Relaxed structures: I4/mmm TiAl3(101) on Pnma InSbS3(001)

2 cells of TiAl3(101) on 1 of InSbS3(001), with [010] along [010]; the film is strained by +0.3% and −0.5% in the plane and +0.1% along its normal. The learned potential PET-MAD placed the film on the substrate, for up to three pairs of terminations. DFT then relaxed up to 6 Å on each side of the interface, with the rest of the substrate held and the rest of the film rigid, and the same atoms of each slab alone.

The interface (24 Al, 6 In, 18 S, 6 Sb and 8 Ti atoms), relaxed in r2SCAN+rVV10:
62
Lattice="3.827 0 0 0 9.3148 0 0 0 46.08" pbc="T T F"
S 2.871 7.647 6.676
Sb 0.962 9.114 7.607
S 0.959 4.524 7.801
In 2.874 5.961 8.689
S 2.869 1.451 9.243
S 0.961 7.773 9.665
In 0.961 3.293 10.023
S 2.876 4.712 10.962
Sb 2.871 0.223 11.429
S 0.957 1.771 12.167
S 0.957 6.428 13.325
Sb 2.87 4.899 14.107
S 2.87 0.031 14.522
In 0.957 7.915 15.478
S 0.957 3.176 15.856
S 2.87 6.138 16.303
In 2.87 1.4 16.681
S 0.957 9.284 17.637
Sb 0.957 4.416 18.052
S 2.87 2.887 18.834
S 2.87 7.544 19.992
Sb 0.957 9.088 20.623
S 0.956 4.99 21.578
S 2.87 1.451 22.297
In 2.869 6.485 22.548
In 0.956 2.873 22.734
S 0.955 8.16 22.969
S 0.952 3.292 25.192
S 2.865 6.032 25.199
Sb 2.865 0.532 25.628
Al 2.865 4.064 26.403
Al 0.951 8.493 26.796
Ti 0.951 2.044 27.327
Ti 2.865 6.705 27.398
Al 0.951 4.767 28.325
Al 2.864 0.134 28.43
Al 2.865 2.82 29.113
Al 0.951 7.381 29.239
Al 0.951 0.891 30.051
Al 2.864 5.512 30.056
Ti 0.951 3.582 30.877
Ti 2.865 8.227 30.892
Al 2.864 1.654 31.772
Al 0.951 6.283 31.802
Al 2.865 4.362 32.639
Al 0.951 9.02 32.639
Al 0.95 2.421 33.511
Al 2.864 7.078 33.511
Ti 2.864 0.478 34.385
Ti 0.951 5.136 34.385
Al 2.863 3.193 35.246
Al 0.95 7.85 35.246
Al 0.95 1.268 36.109
Al 2.864 5.925 36.109
Al 0.948 3.986 36.95
Al 2.861 8.644 36.95
Ti 2.863 2.03 37.877
Ti 0.95 6.688 37.877
Al 0.948 0.191 38.716
Al 2.861 4.848 38.716
Al 0.949 3.168 39.455
Al 2.863 7.826 39.455

The strained slab of I4/mmm TiAl3(101) alone (24 Al and 8 Ti atoms), relaxed in r2SCAN+rVV10:
32
Lattice="3.827 0 0 0 9.3148 0 0 0 25.92" pbc="T T F"
Al 2.865 3.87 6.508
Al 0.951 8.527 6.508
Ti 0.951 2.028 7.265
Ti 2.865 6.686 7.265
Al 2.865 0.075 8.146
Al 0.951 4.733 8.146
Al 2.865 2.763 9.043
Al 0.951 7.42 9.043
Al 0.951 0.846 9.912
Al 2.865 5.503 9.912
Ti 0.951 3.557 10.801
Ti 2.865 8.214 10.801
Al 2.865 1.622 11.672
Al 0.951 6.279 11.672
Al 2.865 4.355 12.541
Al 0.952 9.013 12.541
Al 0.951 2.414 13.413
Al 2.864 7.071 13.413
Ti 2.865 0.471 14.287
Ti 0.951 5.129 14.287
Al 2.863 3.186 15.148
Al 0.95 7.843 15.148
Al 0.951 1.26 16.011
Al 2.864 5.918 16.011
Al 0.948 3.979 16.851
Al 2.862 8.637 16.851
Ti 2.864 2.023 17.779
Ti 0.95 6.681 17.779
Al 0.948 0.184 18.618
Al 2.862 4.841 18.618
Al 0.95 3.161 19.357
Al 2.863 7.819 19.357

The interface (24 Al, 6 In, 18 S, 6 Sb and 8 Ti atoms), relaxed in r2SCAN+rVV10:
62
Lattice="3.827 0 0 0 9.3148 0 0 0 46.08" pbc="T T F"
S 2.871 7.647 6.524
Sb 0.962 9.114 7.455
S 0.959 4.524 7.649
In 2.874 5.961 8.537
S 2.869 1.451 9.091
S 0.961 7.773 9.513
In 0.961 3.293 9.871
S 2.876 4.712 10.81
Sb 2.871 0.223 11.277
S 0.957 1.771 12.015
S 0.957 6.428 13.173
Sb 2.87 4.899 13.955
S 2.87 0.031 14.37
In 0.957 7.915 15.326
S 0.957 3.176 15.704
S 2.87 6.138 16.151
In 2.87 1.4 16.529
S 0.957 9.284 17.485
Sb 0.957 4.416 17.899
S 2.87 2.887 18.681
S 2.87 7.544 19.84
Sb 0.957 8.996 20.726
S 0.957 4.528 21.097
In 2.871 6.026 21.99
S 2.871 1.275 22.839
S 0.957 7.648 22.808
In 0.958 2.891 23.008
S 2.872 4.504 24.179
Sb 2.873 7.852 25.633
S 0.96 2.414 26.137
Al 2.873 5.046 26.378
Al 0.96 0.129 26.775
Al 2.873 2 27.597
Al 0.96 6.7 27.561
Ti 0.96 3.978 28.263
Ti 2.873 8.621 28.489
Al 2.873 5.88 29.297
Al 0.96 1.215 29.364
Al 2.873 3.196 30.093
Al 0.96 7.812 30.19
Al 0.96 5.085 31.004
Al 2.873 0.442 31.059
Ti 0.96 2.393 31.905
Ti 2.873 7.032 31.914
Al 2.873 4.312 32.773
Al 0.96 8.97 32.773
Al 2.873 1.596 33.646
Al 0.96 6.254 33.646
Al 0.959 3.538 34.518
Al 2.872 8.195 34.518
Ti 0.959 0.828 35.374
Ti 2.873 5.486 35.374
Al 2.871 2.77 36.254
Al 0.958 7.428 36.254
Al 2.873 0.054 37.094
Al 0.96 4.711 37.094
Al 0.959 2.022 38.029
Al 2.873 6.679 38.029
Ti 2.872 3.953 38.852
Ti 0.958 8.61 38.852
Al 2.871 1.142 39.641
Al 0.957 5.799 39.641

The strained slab of I4/mmm TiAl3(101) alone (24 Al and 8 Ti atoms), relaxed in r2SCAN+rVV10:
32
Lattice="3.827 0 0 0 9.3148 0 0 0 25.92" pbc="T T F"
Al 0.961 0.448 6.538
Al 2.875 5.106 6.538
Al 2.874 2.115 7.252
Al 0.961 6.773 7.252
Ti 0.961 3.968 8.093
Ti 2.875 8.626 8.093
Al 0.961 1.264 9.039
Al 2.875 5.921 9.039
Al 2.875 3.209 9.872
Al 0.962 7.867 9.872
Al 2.875 0.463 10.745
Al 0.962 5.12 10.745
Ti 0.962 2.403 11.617
Ti 2.875 7.061 11.617
Al 2.876 4.334 12.494
Al 0.962 8.992 12.494
Al 2.876 1.618 13.367
Al 0.962 6.275 13.367
Al 0.961 3.56 14.239
Al 2.874 8.217 14.239
Ti 0.961 0.85 15.095
Ti 2.875 5.507 15.095
Al 2.873 2.792 15.975
Al 0.96 7.449 15.975
Al 2.876 0.076 16.815
Al 0.962 4.733 16.815
Al 0.961 2.044 17.75
Al 2.875 6.701 17.75
Ti 2.874 3.974 18.573
Ti 0.96 8.632 18.573
Al 2.873 1.163 19.362
Al 0.959 5.821 19.362
